Relaxed structures from a DFT study of interstitial H in amorphous In-Ga oxide (In:Ga = 1:2)

They can include metastable forms and reference structures, such as a clean host or a free molecule. Learned potentials proposed many of the starting structures, and made any amorphous part.

A periodic cell (Ga48HIn24O108, charge +1), relaxed in HSE06:
181
Lattice="13.1128 0 0 0 13.1128 0 0 0 13.1128" pbc="T T T"
O 12.408 12.569 0.041
Ga 6.182 8.592 0.094
Ga 2.022 6.945 0.289
O 1.959 11.034 0.344
In 6.998 5.071 0.441
O 11.38 7.241 0.501
In 11.784 10.629 0.455
O 8.049 3.235 0.636
In 12.805 3.913 0.586
O 10.726 4.156 0.575
O 3.372 5.769 0.637
Ga 1.085 12.681 0.654
O 3.035 2.732 0.922
In 9.37 7.654 0.941
O 7.756 8.945 0.974
O 5.847 0.682 1.11
O 4.709 8.8 1.15
In 11.228 0.951 1.153
In 3.95 10.977 1.324
O 1.034 7.819 1.521
O 10.197 9.78 1.462
Ga 4.187 1.437 1.581
O 12.912 2.07 1.645
In 8.427 10.912 1.796
Ga 9.36 3.783 1.851
Ga 12.52 7.017 1.912
O 3.354 12.976 2.003
In 3.842 4.342 2.121
O 8.29 5.32 2.155
O 12.925 5.256 2.154
O 5.536 5.804 2.264
O 12.643 10.278 2.413
O 10.816 12.499 2.446
O 10.063 2.231 2.479
O 5.799 11.255 2.498
O 0.634 12.829 2.502
Ga 4.75 7.592 2.59
O 8.236 12.875 2.558
Ga 6.454 13.031 2.718
O 4.721 2.612 2.94
O 10.034 7.602 2.921
O 2.829 10.442 3.01
In 1.35 9.079 3.115
Ga 11.04 9.235 3.126
Ga 0.169 1.495 3.406
O 3.14 7.387 3.405
O 12.492 8.012 3.529
Ga 12.257 11.817 3.488
O 2.36 4.11 3.583
Ga 0.624 4.653 3.631
Ga 6.838 5.336 3.58
O 5.911 8.411 3.788
O 8.09 10.168 3.772
In 2.327 12.376 3.76
In 9.743 0.713 3.874
O 7.087 3.572 4.045
Ga 6.239 10.209 3.966
O 12.771 3.173 4.139
O 1.812 1.31 4.345
Ga 9.587 6.544 4.346
O 6 0.557 4.387
O 10.791 10.526 4.44
O 12.026 0.464 4.463
O 9.995 4.746 4.504
Ga 5.718 2.392 4.577
O 7.786 6.544 4.602
Ga 2.603 2.833 4.943
O 0.471 5.85 4.931
O 0.369 11.419 4.948
O 5.405 5.812 5.007
Ga 9.088 11.015 5.031
Ga 11.301 3.557 5.165
Ga 3.064 7.422 5.241
O 1.552 8.579 5.279
O 8.646 12.756 5.289
O 10.045 2.231 5.442
Ga 6.263 7.445 5.412
O 4.302 3.171 5.577
In 8.428 3.458 5.643
In 12.672 7.557 5.625
O 6.039 11.021 5.592
O 2.908 11.728 5.58
O 10.494 7.444 5.691
O 4.556 8.239 6.015
Ga 6.959 0.123 6.193
O 2.78 5.902 6.249
O 6.828 2.068 6.283
Ga 4.36 4.954 6.256
In 12.758 12.827 6.327
Ga 4.486 11.522 6.406
O 1.706 3.437 6.469
In 1.525 10.28 6.475
O 12.133 4.277 6.618
Ga 0.955 5.135 6.589
O 9.141 10.25 6.748
Ga 10.451 8.905 6.806
O 7.248 7.889 6.936
O 12.238 9.093 7.033
O 7.757 4.634 7.144
O 5.073 13.066 7.172
O 0.108 6.538 7.449
O 12.973 1.358 7.561
O 3.559 10.344 7.608
O 11.018 12.634 7.625
Ga 4.676 8.782 7.761
O 0.885 11.733 7.829
O 7.806 12.605 7.775
O 5.024 4.776 7.92
In 8.474 6.338 7.945
Ga 7.734 9.444 7.898
Ga 1.261 2.468 8
In 6.369 3.223 8.136
O 9.49 8.153 8.265
Ga 11.756 4.282 8.38
O 6.021 9.843 8.44
Ga 9.46 11.833 8.401
O 1.501 9.104 8.513
Ga 4.128 0.653 8.612
Ga 11.522 0.993 8.684
O 2.657 1.639 8.688
O 10.06 5.059 8.741
O 4.375 7.288 8.699
Ga 0.21 7.809 8.748
O 8.129 2.359 8.816
O 0.446 3.955 8.893
O 11.003 2.675 9.04
Ga 2.533 10.649 9.226
O 5.551 1.588 9.343
O 8.529 10.399 9.321
Ga 9.372 3.458 9.414
In 12.802 11.393 9.448
In 7.414 0.535 9.542
Ga 5.423 5.811 9.489
O 10.975 10.564 9.513
O 7.225 6.587 9.659
Ga 10.269 8.868 9.786
O 3.716 12.292 9.812
O 11.861 7.971 9.893
O 9.456 13.095 9.889
O 1.106 6.751 10.115
O 12.137 0.13 10.227
O 6.068 4.085 10.159
In 2.998 7.637 10.236
O 3.642 9.616 10.284
In 5.367 10.633 10.315
O 1.322 10.988 10.623
In 0.856 4.689 10.823
O 6.694 12.117 10.789
O 4.366 6.257 10.971
H 10.702 10.854 10.992
O 11.766 5.297 11.141
Ga 5.548 2.641 11.175
O 9.233 3.576 11.234
O 2.815 3.948 11.298
Ga 7.812 7.208 11.279
O 9.167 8.552 11.261
Ga 10.657 13.048 11.302
In 8.224 10.564 11.441
O 6.49 9.323 11.54
Ga 3.467 12.945 11.578
O 7.034 1.439 11.699
O 4.133 1.569 11.72
In 12.47 7.261 11.759
O 10.345 11.238 11.861
O 0.557 3.006 12.111
Ga 10.261 4.898 12.057
Ga 1.438 9.882 12.133
Ga 4.044 4.978 12.177
O 2.349 8.28 12.186
Ga 2.36 2.406 12.318
O 12.787 9.36 12.287
O 1.975 0.51 12.441
Ga 8.573 2.239 12.351
O 8.928 6.133 12.472
O 4.668 11.853 12.532
O 10.028 1.102 12.562
O 6.526 6.873 12.61
Ga 6.37 12.856 12.628
O 0.702 5.849 12.705
O 5.413 3.924 12.793
O 7.763 11.721 13.111

A periodic cell (Ga48HIn24O108, charge +1), relaxed in r2SCAN:
181
Lattice="13.1128 0 0 0 13.1128 0 0 0 13.1128" pbc="T T T"
O 7.75 11.712 0.05
Ga 6.208 8.62 0.136
Ga 1.994 6.924 0.263
In 7.027 5.056 0.424
O 11.358 7.2 0.433
In 11.63 10.629 0.393
O 1.927 11.085 0.38
O 10.706 4.125 0.488
O 8.041 3.176 0.604
In 12.796 3.969 0.575
O 3.376 5.791 0.637
Ga 1.028 12.763 0.572
O 3.01 2.731 0.944
In 9.383 7.657 0.872
O 7.804 8.983 0.989
O 5.873 0.695 1.109
In 11.22 0.959 1.081
O 4.726 8.826 1.184
In 3.977 11.004 1.339
Ga 4.213 1.461 1.574
O 12.905 2.103 1.598
O 1.039 7.728 1.564
O 10.278 9.688 1.677
Ga 9.356 3.749 1.783
H 0.666 10.794 1.808
In 8.546 10.967 1.819
Ga 12.432 7.084 1.912
O 3.422 12.99 2.035
In 3.844 4.358 2.118
O 8.274 5.241 2.19
O 12.782 5.296 2.19
O 12.975 10.425 2.222
O 5.546 5.814 2.298
O 10.81 12.428 2.32
O 0.642 12.898 2.445
O 10.109 2.245 2.461
O 5.843 11.254 2.52
Ga 4.796 7.592 2.603
O 8.255 12.921 2.588
Ga 6.459 13.042 2.728
O 4.739 2.633 2.945
O 10.07 7.351 2.854
O 2.815 10.455 2.993
In 1.52 8.914 3.157
Ga 0.147 1.524 3.358
O 3.182 7.385 3.442
Ga 12.226 11.814 3.448
O 12.481 8.185 3.477
Ga 10.752 9.019 3.456
O 2.323 4.144 3.564
Ga 0.578 4.679 3.61
Ga 6.842 5.315 3.607
In 2.317 12.409 3.747
O 5.951 8.412 3.808
O 8.178 10.143 3.79
In 9.754 0.753 3.876
Ga 6.304 10.205 3.974
O 12.74 3.186 4.134
O 7.094 3.57 4.118
O 1.77 1.333 4.343
O 5.979 0.549 4.4
O 11.976 0.469 4.384
Ga 9.561 6.544 4.421
O 10.842 10.634 4.397
Ga 5.713 2.389 4.605
O 7.765 6.546 4.645
O 9.998 4.824 4.807
Ga 2.581 2.857 4.92
O 0.418 5.86 4.935
O 0.374 11.472 4.911
Ga 9.117 11.079 5.046
O 5.36 5.843 5.064
Ga 11.315 3.55 5.232
Ga 3.125 7.398 5.299
O 1.602 8.548 5.297
O 8.637 12.802 5.302
O 10.484 7.934 5.363
O 10.04 2.239 5.459
Ga 6.262 7.462 5.464
O 4.282 3.174 5.575
In 12.689 7.607 5.575
O 6.083 11.008 5.617
O 2.91 11.746 5.562
In 8.417 3.462 5.756
O 4.574 8.298 6.032
Ga 6.934 0.101 6.206
O 6.803 2.05 6.321
Ga 4.327 4.935 6.302
O 2.743 5.905 6.296
In 12.745 12.857 6.302
Ga 4.484 11.506 6.397
O 1.711 3.459 6.454
In 1.489 10.285 6.459
Ga 0.896 5.137 6.615
O 12.186 4.213 6.681
O 9.129 10.293 6.74
Ga 10.579 9.079 6.936
O 12.408 9.178 6.921
O 7.275 7.968 6.962
O 7.644 4.691 7.186
O 5.073 13.056 7.167
O 13.097 6.551 7.45
O 10.955 12.806 7.477
O 13.049 1.34 7.578
O 3.49 10.367 7.582
Ga 4.602 8.835 7.793
Ga 7.601 9.611 7.808
O 7.769 12.472 7.772
O 0.903 11.649 7.929
Ga 1.308 2.488 7.991
O 4.928 4.732 7.987
In 8.469 6.371 7.989
In 6.348 3.219 8.184
O 9.785 7.962 8.196
Ga 9.514 11.801 8.306
Ga 11.777 4.283 8.448
O 5.922 9.967 8.418
Ga 4.137 0.656 8.608
O 1.589 8.992 8.578
Ga 11.588 0.961 8.699
O 2.725 1.725 8.713
O 8.16 2.296 8.74
O 10.035 4.981 8.677
O 4.358 7.303 8.679
Ga 0.18 7.826 8.743
O 10.886 10.47 8.798
O 0.499 3.985 8.881
O 11.079 2.642 9.129
Ga 2.462 10.724 9.212
O 8.513 10.186 9.337
O 5.57 1.562 9.37
Ga 9.395 3.383 9.385
In 7.431 0.48 9.526
Ga 5.389 5.828 9.492
In 12.677 11.153 9.472
O 7.178 6.618 9.666
Ga 10.152 8.964 9.738
O 3.681 12.319 9.811
O 11.939 8.344 9.941
O 9.43 12.938 9.873
O 1.023 6.75 10.134
O 6.084 4.097 10.197
In 2.927 7.692 10.185
O 12.102 13.066 10.178
O 3.606 9.671 10.271
In 5.356 10.625 10.386
O 1.238 10.935 10.646
In 0.873 4.695 10.821
O 6.727 12.08 10.812
O 11.714 5.361 11.024
O 4.32 6.297 10.955
Ga 5.567 2.64 11.202
O 9.204 3.571 11.193
O 2.839 3.959 11.304
Ga 7.745 7.256 11.287
O 9.21 8.472 11.299
Ga 10.641 12.838 11.3
O 6.538 9.282 11.547
In 8.296 10.561 11.476
Ga 3.482 12.97 11.573
O 7.045 1.42 11.678
In 12.447 7.307 11.706
O 4.164 1.576 11.777
O 10.327 11.102 11.877
Ga 10.236 4.914 11.986
O 0.547 3.013 12.097
Ga 4.065 5.013 12.174
O 2.348 8.283 12.193
Ga 1.422 9.888 12.178
Ga 8.605 2.205 12.307
Ga 2.362 2.436 12.324
O 1.966 0.544 12.387
O 12.816 9.315 12.44
O 10.029 1.04 12.479
O 8.858 6.081 12.472
O 4.672 11.845 12.521
Ga 6.395 12.861 12.634
O 0.661 5.825 12.702
O 6.484 6.885 12.655
O 5.4 3.929 12.826
O 12.38 12.574 13.082

A periodic cell (Ga48HIn24O108, charge +1), relaxed in HSE06:
181
Lattice="13.1128 0 0 0 13.1128 0 0 0 13.1128" pbc="T T T"
O 7.727 11.688 0.048
Ga 6.224 8.623 0.14
Ga 2.006 6.932 0.262
In 7.028 5.059 0.417
O 11.371 7.236 0.446
In 11.641 10.615 0.372
O 1.929 11.096 0.352
O 10.704 4.15 0.516
O 8.044 3.191 0.577
In 12.78 3.959 0.582
O 3.364 5.772 0.635
Ga 1.018 12.757 0.568
O 3.041 2.732 0.938
In 9.394 7.663 0.87
O 7.819 8.975 0.987
O 5.868 0.689 1.119
In 11.207 0.951 1.089
O 4.748 8.828 1.192
In 3.969 11.023 1.343
Ga 4.218 1.458 1.599
O 12.87 2.106 1.613
O 1.063 7.75 1.561
O 10.28 9.713 1.662
Ga 9.338 3.741 1.781
H 0.655 10.806 1.837
In 8.532 10.953 1.812
Ga 12.469 7.088 1.896
In 3.833 4.355 2.127
O 3.434 12.992 2.072
O 8.246 5.222 2.186
O 12.836 5.306 2.164
O 12.949 10.443 2.213
O 5.522 5.816 2.308
O 10.811 12.468 2.365
O 0.646 12.907 2.439
O 10.07 2.229 2.45
O 5.819 11.254 2.532
Ga 4.801 7.599 2.613
O 8.249 12.89 2.588
Ga 6.459 13.03 2.731
O 10.037 7.377 2.851
O 4.736 2.644 2.951
O 2.771 10.469 2.955
In 1.53 8.911 3.166
Ga 0.139 1.523 3.366
Ga 10.762 9.024 3.423
O 3.188 7.409 3.454
O 12.481 8.178 3.462
Ga 12.224 11.821 3.455
O 2.319 4.142 3.567
Ga 0.577 4.681 3.611
Ga 6.825 5.315 3.603
O 5.941 8.417 3.828
O 8.163 10.153 3.786
In 2.297 12.408 3.753
In 9.754 0.742 3.87
Ga 6.298 10.208 3.978
O 12.731 3.199 4.128
O 7.075 3.578 4.13
O 1.768 1.34 4.339
O 11.985 0.479 4.405
O 6 0.56 4.399
Ga 9.55 6.537 4.403
O 10.828 10.616 4.385
Ga 5.705 2.389 4.61
O 7.757 6.538 4.634
O 9.989 4.816 4.774
Ga 2.569 2.861 4.93
O 0.414 5.872 4.924
O 0.366 11.482 4.902
Ga 9.113 11.071 5.043
O 5.365 5.84 5.065
Ga 11.306 3.558 5.226
Ga 3.122 7.406 5.307
O 1.601 8.56 5.296
O 8.643 12.795 5.292
O 10.031 2.248 5.439
O 10.491 7.884 5.36
Ga 6.263 7.453 5.467
O 2.907 11.697 5.54
O 4.271 3.174 5.575
In 12.694 7.618 5.569
O 6.065 11.014 5.61
In 8.412 3.46 5.732
O 4.574 8.278 6.054
Ga 6.944 0.106 6.207
O 6.806 2.054 6.326
Ga 4.33 4.934 6.296
O 2.749 5.899 6.28
In 12.732 12.856 6.309
Ga 4.475 11.509 6.391
O 1.692 3.468 6.458
In 1.47 10.29 6.466
Ga 0.897 5.152 6.598
O 12.169 4.246 6.672
O 9.133 10.279 6.738
Ga 10.551 9.037 6.893
O 12.361 9.19 6.881
O 7.282 7.936 6.966
O 7.708 4.657 7.21
O 5.06 13.054 7.162
O 0.034 6.581 7.432
O 10.954 12.785 7.501
O 13.024 1.357 7.572
O 3.505 10.373 7.596
Ga 4.605 8.825 7.805
Ga 7.631 9.562 7.826
O 0.846 11.707 7.848
O 7.781 12.492 7.769
Ga 1.291 2.489 7.993
O 4.978 4.744 7.962
In 8.477 6.353 8.007
In 6.361 3.207 8.18
O 9.736 7.99 8.195
Ga 9.514 11.783 8.337
Ga 11.77 4.259 8.436
O 5.947 9.922 8.429
O 1.538 9.069 8.528
Ga 4.133 0.649 8.609
Ga 11.575 0.963 8.694
O 2.713 1.705 8.674
O 10.053 4.994 8.715
O 4.354 7.297 8.699
O 8.146 2.296 8.789
Ga 0.216 7.817 8.758
O 0.474 3.973 8.904
O 10.912 10.482 8.885
O 11.05 2.638 9.1
Ga 2.499 10.69 9.225
O 8.523 10.214 9.328
O 5.572 1.549 9.358
Ga 9.386 3.395 9.392
In 12.708 11.222 9.43
In 7.426 0.468 9.523
Ga 5.405 5.811 9.492
O 7.193 6.602 9.677
Ga 10.188 8.957 9.738
O 3.68 12.31 9.818
O 11.927 8.238 9.925
O 9.415 12.929 9.892
O 1.084 6.755 10.12
O 6.075 4.078 10.179
In 2.978 7.662 10.236
O 12.091 13.089 10.185
O 3.636 9.641 10.265
In 5.379 10.608 10.373
O 1.249 10.932 10.614
In 0.866 4.701 10.83
O 6.715 12.076 10.811
O 4.359 6.276 10.971
O 11.732 5.348 11.072
Ga 5.573 2.628 11.192
O 9.221 3.567 11.201
O 2.825 3.969 11.308
Ga 7.762 7.261 11.289
O 9.21 8.487 11.277
Ga 10.633 12.839 11.306
In 8.302 10.569 11.466
O 6.549 9.288 11.554
Ga 3.481 12.974 11.575
O 7.039 1.409 11.686
O 4.147 1.587 11.742
In 12.445 7.297 11.715
O 10.305 11.124 11.915
Ga 10.238 4.908 12.003
O 0.559 3.035 12.124
Ga 4.064 4.993 12.181
O 2.363 8.298 12.2
Ga 1.423 9.895 12.163
Ga 8.602 2.198 12.299
Ga 2.369 2.44 12.329
O 1.972 0.551 12.403
O 12.819 9.319 12.403
O 10.03 1.045 12.486
O 8.881 6.099 12.476
O 4.664 11.862 12.536
Ga 6.389 12.851 12.642
O 0.668 5.859 12.69
O 6.515 6.891 12.662
O 5.419 3.932 12.806
O 12.368 12.568 13.099

A periodic cell (Ga48HIn24O108, charge +1), relaxed in r2SCAN:
181
Lattice="13.1128 0 0 0 13.1128 0 0 0 13.1128" pbc="T T T"
Ga 6.062 8.458 0.045
O 12.435 12.555 0.046
Ga 2.052 6.946 0.231
O 7.723 11.688 0.155
In 11.714 10.587 0.33
O 1.974 11.014 0.342
In 7.031 5.032 0.387
O 10.783 4.142 0.494
O 11.405 7.201 0.501
O 8.095 3.202 0.634
In 12.879 3.923 0.568
O 3.42 5.795 0.599
Ga 1.118 12.675 0.666
O 2.977 2.762 0.899
In 9.402 7.427 1.008
O 5.778 0.7 1.087
In 11.278 0.967 1.098
O 4.664 8.783 1.15
O 7.574 8.494 1.229
In 3.938 10.989 1.303
O 10.103 9.733 1.41
Ga 4.118 1.451 1.54
O 1.096 7.808 1.504
O 12.982 2.065 1.612
Ga 9.432 3.792 1.793
Ga 12.588 7.009 1.882
In 8.832 11.39 1.882
O 3.209 13.005 1.901
In 3.869 4.354 2.078
O 8.383 5.37 2.081
O 12.916 5.241 2.172
O 5.589 5.828 2.238
H 7.381 8.573 2.183
O 12.59 10.277 2.355
O 10.702 12.477 2.373
O 10.207 2.301 2.486
O 5.694 11.362 2.531
O 0.573 12.809 2.512
O 8.188 0.143 2.559
Ga 4.758 7.593 2.606
Ga 6.397 -0.001 2.718
O 4.714 2.601 2.914
O 10.014 7.631 2.991
O 2.838 10.45 3.021
In 1.343 9.097 3.096
Ga 11.035 9.235 3.07
Ga 0.162 1.501 3.389
O 3.161 7.373 3.416
O 12.508 8.008 3.501
Ga 12.216 11.801 3.464
O 2.389 4.123 3.562
Ga 0.65 4.649 3.638
Ga 6.872 5.362 3.563
O 8.107 10.351 3.643
O 6.014 8.468 3.708
In 2.306 12.385 3.751
In 9.751 0.839 3.929
Ga 6.252 10.305 3.928
O 7.121 3.593 4.007
O 12.779 3.171 4.143
O 1.807 1.319 4.331
O 11.971 0.453 4.401
O 5.933 0.565 4.412
O 10.793 10.562 4.38
Ga 9.628 6.611 4.46
Ga 5.737 2.413 4.563
O 10.016 4.811 4.592
O 7.807 6.587 4.576
Ga 2.636 2.84 4.915
O 0.501 5.841 4.946
O 0.359 11.426 4.941
O 5.421 5.853 4.989
Ga 9.099 11.021 5.043
Ga 11.331 3.598 5.19
Ga 3.084 7.44 5.252
O 1.568 8.582 5.263
O 8.641 12.77 5.266
Ga 6.287 7.492 5.392
O 10.065 2.284 5.49
O 4.333 3.202 5.555
In 12.68 7.545 5.605
O 6.075 11.036 5.595
O 2.906 11.776 5.584
In 8.433 3.51 5.664
O 10.516 7.55 5.784
O 4.593 8.308 5.957
Ga 6.967 0.124 6.199
O 6.853 2.085 6.264
Ga 4.382 4.979 6.251
O 2.799 5.934 6.281
In 12.766 12.844 6.319
O 1.749 3.444 6.443
Ga 4.498 11.547 6.384
In 1.535 10.276 6.469
O 12.183 4.265 6.643
Ga 0.972 5.135 6.627
O 9.161 10.265 6.747
O 7.263 7.924 6.919
Ga 10.57 9.012 6.986
O 12.397 9.089 7.032
O 7.697 4.694 7.129
O 5.103 13.084 7.167
O 0.065 6.526 7.475
O 10.976 12.805 7.487
O 13.043 1.354 7.57
O 3.584 10.36 7.582
Ga 4.731 8.828 7.728
O 7.815 12.557 7.772
O 4.995 4.763 7.934
In 8.512 6.37 7.925
Ga 7.779 9.442 7.94
O 0.941 11.679 7.893
Ga 1.319 2.478 7.981
In 6.379 3.231 8.145
O 9.497 8.181 8.321
Ga 9.527 11.832 8.338
Ga 11.805 4.33 8.412
O 6.065 9.871 8.465
Ga 4.161 0.666 8.611
O 4.412 7.317 8.634
O 1.615 9.014 8.568
Ga 11.559 1.002 8.689
O 2.727 1.706 8.715
O 8.168 2.339 8.75
O 10.062 5.043 8.691
Ga 0.157 7.875 8.711
O 0.526 3.997 8.845
O 10.955 10.527 8.883
O 11.091 2.7 9.091
Ga 2.542 10.711 9.206
O 5.596 1.578 9.361
Ga 9.412 3.425 9.373
O 8.562 10.363 9.416
In 7.464 0.511 9.544
Ga 5.425 5.842 9.463
In 12.746 11.282 9.47
O 7.23 6.615 9.624
Ga 10.192 9.082 9.844
O 3.73 12.312 9.796
O 9.507 13.085 9.842
O 11.85 8.205 9.905
O 1.022 6.78 10.123
In 2.941 7.695 10.104
O 12.15 0.052 10.195
O 6.088 4.104 10.177
O 3.667 9.664 10.275
In 5.42 10.627 10.37
O 1.304 10.959 10.62
In 0.896 4.709 10.792
O 4.301 6.278 10.896
O 6.774 12.103 10.855
O 11.764 5.326 11.015
Ga 5.566 2.632 11.171
O 9.239 3.546 11.197
Ga 7.855 7.194 11.243
O 2.841 3.941 11.27
Ga 10.673 12.893 11.289
O 9.194 8.526 11.353
In 8.321 10.6 11.56
Ga 3.47 12.944 11.565
O 7.052 1.433 11.704
O 4.148 1.565 11.734
In 12.463 7.274 11.694
O 6.556 9.347 11.652
O 10.363 11.159 11.851
O 0.55 2.997 12.044
Ga 10.297 4.865 11.973
Ga 4.072 4.996 12.125
O 2.41 8.27 12.136
Ga 1.477 9.86 12.124
Ga 8.616 2.202 12.334
Ga 2.355 2.4 12.274
O 12.851 9.294 12.322
O 1.961 0.503 12.399
O 8.929 6.065 12.434
O 10.039 1.032 12.528
O 6.49 6.799 12.491
O 4.677 11.835 12.503
O 0.701 5.833 12.705
Ga 6.376 12.851 12.656
O 5.4 3.91 12.805

A periodic cell (Ga48HIn24O108, charge +1), relaxed in HSE06:
181
Lattice="13.1128 0 0 0 13.1128 0 0 0 13.1128" pbc="T T T"
Ga 6.112 8.461 0.066
O 7.735 11.683 0.146
O 12.417 12.539 0.054
Ga 2.05 6.95 0.239
In 11.698 10.574 0.325
O 1.989 11.033 0.317
In 7.014 5.02 0.392
O 10.789 4.143 0.477
O 11.393 7.212 0.523
O 8.093 3.206 0.603
In 12.869 3.923 0.578
O 3.405 5.779 0.599
Ga 1.091 12.663 0.652
O 3.002 2.763 0.899
O 5.79 0.703 1.086
In 11.272 0.962 1.094
In 9.39 7.258 1.07
O 7.634 8.444 1.225
O 4.715 8.794 1.164
In 3.941 11.012 1.313
O 10.113 9.782 1.437
O 1.113 7.802 1.529
Ga 4.137 1.46 1.556
O 12.949 2.074 1.622
Ga 9.433 3.776 1.756
Ga 12.597 7.02 1.883
In 8.845 11.411 1.875
O 8.42 5.373 2.033
O 3.262 13.012 1.953
In 3.846 4.362 2.088
O 12.927 5.249 2.161
H 7.505 8.648 2.163
O 5.586 5.826 2.25
O 12.598 10.292 2.353
O 10.707 12.506 2.388
O 10.186 2.294 2.467
O 5.697 11.366 2.536
O 0.585 12.824 2.5
O 8.19 0.139 2.563
Ga 4.78 7.617 2.619
Ga 6.401 -0.001 2.716
O 4.727 2.632 2.908
O 10.011 7.636 3.007
O 2.809 10.464 2.993
In 1.316 9.127 3.089
Ga 11.025 9.248 3.061
Ga 0.155 1.508 3.393
O 3.192 7.373 3.423
O 12.502 8.025 3.493
Ga 12.221 11.811 3.458
O 2.368 4.122 3.56
Ga 0.634 4.656 3.638
Ga 6.809 5.373 3.616
O 8.109 10.369 3.633
O 6.003 8.488 3.749
In 2.301 12.394 3.749
In 9.755 0.841 3.921
Ga 6.262 10.32 3.932
O 7.111 3.614 4.019
O 12.762 3.184 4.142
O 1.798 1.33 4.332
O 11.977 0.46 4.404
O 5.947 0.583 4.403
O 10.794 10.571 4.372
Ga 9.618 6.612 4.47
Ga 5.729 2.421 4.563
O 10.003 4.818 4.617
O 7.797 6.598 4.559
Ga 2.615 2.851 4.923
O 0.476 5.851 4.938
O 0.36 11.445 4.932
O 5.43 5.863 5.014
Ga 9.106 11.028 5.036
Ga 11.322 3.609 5.197
Ga 3.083 7.459 5.248
O 1.569 8.604 5.25
O 8.646 12.774 5.255
Ga 6.287 7.511 5.412
O 10.053 2.294 5.467
O 4.317 3.217 5.54
In 12.687 7.567 5.6
O 6.071 11.06 5.59
O 2.914 11.748 5.56
In 8.426 3.51 5.657
O 10.528 7.542 5.772
O 4.588 8.299 5.989
Ga 6.969 0.127 6.188
O 6.844 2.093 6.262
Ga 4.368 4.984 6.254
O 2.794 5.94 6.255
In 12.75 12.839 6.315
Ga 4.495 11.553 6.385
O 1.736 3.462 6.451
In 1.534 10.291 6.462
O 12.177 4.276 6.649
Ga 0.964 5.153 6.61
O 9.158 10.251 6.732
O 7.282 7.912 6.927
Ga 10.558 8.994 6.963
O 12.377 9.094 7.019
O 7.738 4.672 7.152
O 5.088 13.086 7.168
O 0.096 6.55 7.46
O 10.975 12.791 7.495
O 13.041 1.348 7.564
O 3.582 10.373 7.59
Ga 4.705 8.826 7.754
O 7.817 12.563 7.759
O 5.021 4.769 7.917
In 8.512 6.358 7.95
Ga 7.776 9.441 7.933
O 0.897 11.688 7.852
Ga 1.305 2.483 7.983
In 6.377 3.223 8.143
O 9.508 8.165 8.31
Ga 9.523 11.824 8.35
Ga 11.795 4.303 8.414
O 1.612 9.033 8.549
O 6.06 9.847 8.474
Ga 4.149 0.656 8.618
Ga 11.568 0.988 8.682
O 2.724 1.704 8.675
O 10.064 5.029 8.715
O 4.398 7.309 8.655
Ga 0.181 7.869 8.722
O 8.141 2.325 8.769
O 0.5 3.978 8.875
O 10.954 10.53 8.915
O 11.067 2.676 9.057
Ga 2.551 10.685 9.219
O 5.592 1.564 9.355
Ga 9.4 3.405 9.357
O 8.556 10.365 9.393
In 12.75 11.289 9.443
In 7.448 0.49 9.532
Ga 5.425 5.83 9.466
O 7.233 6.592 9.634
Ga 10.209 9.062 9.824
O 3.709 12.308 9.81
O 9.483 13.069 9.85
O 11.871 8.194 9.912
O 1.05 6.78 10.123
In 2.959 7.678 10.139
O 12.132 0.037 10.191
O 6.066 4.084 10.159
O 3.685 9.646 10.27
In 5.431 10.607 10.376
O 1.288 10.928 10.601
In 0.886 4.716 10.803
O 4.322 6.27 10.911
O 6.765 12.09 10.85
O 11.778 5.33 11.023
Ga 5.565 2.616 11.158
O 9.26 3.511 11.182
Ga 7.882 7.173 11.243
O 2.823 3.953 11.277
O 9.186 8.525 11.302
Ga 10.655 12.881 11.283
In 8.328 10.589 11.546
Ga 3.471 12.949 11.576
O 7.044 1.419 11.701
O 4.128 1.576 11.708
In 12.45 7.273 11.709
O 6.561 9.364 11.674
Ga 10.305 4.837 11.945
O 10.35 11.158 11.861
O 0.557 3.017 12.07
Ga 4.065 4.985 12.128
O 2.413 8.277 12.149
Ga 1.469 9.859 12.128
Ga 8.611 2.185 12.317
Ga 2.357 2.407 12.285
O 1.968 0.51 12.425
O 8.953 6.042 12.401
O 12.855 9.281 12.352
O 10.037 1.024 12.529
O 6.533 6.802 12.509
O 4.678 11.853 12.519
O 0.693 5.858 12.704
Ga 6.383 12.837 12.66
O 5.408 3.912 12.784
